Relaxed point defects in MgZnSeS (P3m1)

Each is one defect in a periodic cell, named by the atoms that it adds and removes. Nearby atoms may have rearranged, and its site needn't be the most stable one. Unless it was free, the lattice is the bulk crystal's, which may come from another functional.

Mo in place of one Mg atom (Mg11MoS12Se12Zn12, charge -3, atomic moments summing to 2.6 μB), relaxed in HSE06:
48
Lattice="8.0343 0 -6.5249 -4.0172 6.9579 -6.5249 4.0172 6.9579 6.5249" pbc="T T T"
Zn 2.017 5.778 -9.617
Se 6.025 3.49 -9.249
Se 6.005 10.371 -9.185
Se -0.011 6.989 -8.97
Se 4.041 6.967 -8.986
Mg 6.079 2.737 -6.752
Mg 6.099 10.581 -6.614
Mg 1.983 3.503 -6.478
Mg 8.026 6.827 -6.529
Mg 4.083 6.895 -6.422
Mg -0.156 6.979 -6.41
S 6.017 5.515 -5.957
S 8.003 9.226 -5.878
S 8.2 2.177 -5.764
S 1.948 5.844 -5.768
S -2.223 5.86 -5.825
S 0.072 9.339 -5.801
S 4.097 9.267 -5.8
S 3.896 2.316 -5.68
S 5.911 12.595 -5.342
Zn 5.985 5.67 -3.651
Zn 8.03 2.252 -3.483
Zn -2.077 5.838 -3.511
Zn 8.046 9.243 -3.532
Zn 0.04 9.33 -3.452
Zn 4.048 9.301 -3.459
Zn 3.99 2.314 -3.37
Zn 2.01 5.828 -3.405
Se 7.841 6.946 -2.787
Se 4.055 6.954 -2.676
Se 2.051 10.508 -2.657
Se 6.034 3.436 -2.586
Se 1.997 3.526 -2.587
Se -0.026 6.982 -2.647
Se 6.061 10.352 -2.497
Zn 10.038 5.911 -2.242
Mo 11.436 6.867 -0.288
Mg 8.46 7.07 -0.188
Mg 2.012 3.545 0.041
Mg 6.123 3.53 -0.01
Mg 4.057 6.924 -0.019
Mg 1.927 10.521 -0.042
S 6.211 5.882 0.599
S 3.956 9.318 0.629
S 2.052 5.831 0.653
Zn 6.138 5.872 2.932
Zn 4.05 9.323 2.978
Se 4.198 7.065 3.731

Mo in place of one Mg atom (Mg11MoS12Se12Zn12, charge +3, atomic moments summing to 0.9 μB), loosely relaxed in HSE06:
48
Lattice="8.0343 0 -6.5249 -4.0172 6.9579 -6.5249 4.0172 6.9579 6.5249" pbc="T T T"
Zn 1.999 5.809 -9.77
Zn 6.021 5.813 -9.783
Zn 4.008 9.281 -9.772
Se -0.028 6.999 -9.171
Se 6.068 10.43 -9.152
Se 6.006 3.465 -9.148
Se 4.008 6.964 -9.057
Mg 5.95 3.516 -6.58
Mg 0.088 7.022 -6.602
Mg 6.045 10.345 -6.572
Mo -3.999 6.963 -6.509
Mg 4.022 6.953 -6.44
S 6.175 12.828 -5.863
S 8.074 2.155 -5.796
S 4.01 2.333 -5.809
S 1.982 5.773 -5.8
S 6.07 5.787 -5.79
S -2.133 5.911 -5.786
S 0.023 9.286 -5.8
S 4.013 9.308 -5.798
S 8.042 9.258 -5.795
Zn 4.012 2.369 -3.487
Zn 0.019 2.517 -3.489
Zn 9.791 5.676 -3.549
Zn 2.023 5.783 -3.463
Zn 6.041 5.826 -3.452
Zn 0.056 9.276 -3.477
Zn 4.003 9.274 -3.462
Zn 8.018 9.25 -3.47
Zn 2.124 12.635 -3.472
Se 6.021 10.429 -2.654
Se 2.028 3.478 -2.591
Se 6.015 3.503 -2.634
Se 0.02 6.963 -2.649
Se 4.022 6.957 -2.63
Se 8.037 6.974 -2.565
Se 2.014 10.419 -2.566
Mg 2.106 3.507 -0.051
Mg 6.033 3.49 -0.052
Mg 0.004 6.957 -0.071
Mg 4.027 6.959 -0.066
Mg 6.024 10.436 -0.066
Mg 7.968 7.009 -0.008
Mg 2.006 10.343 -0.022
S 2.016 5.804 0.716
S 6.011 5.801 0.762
S 4.03 9.262 0.75
Se 4.026 6.979 4.196
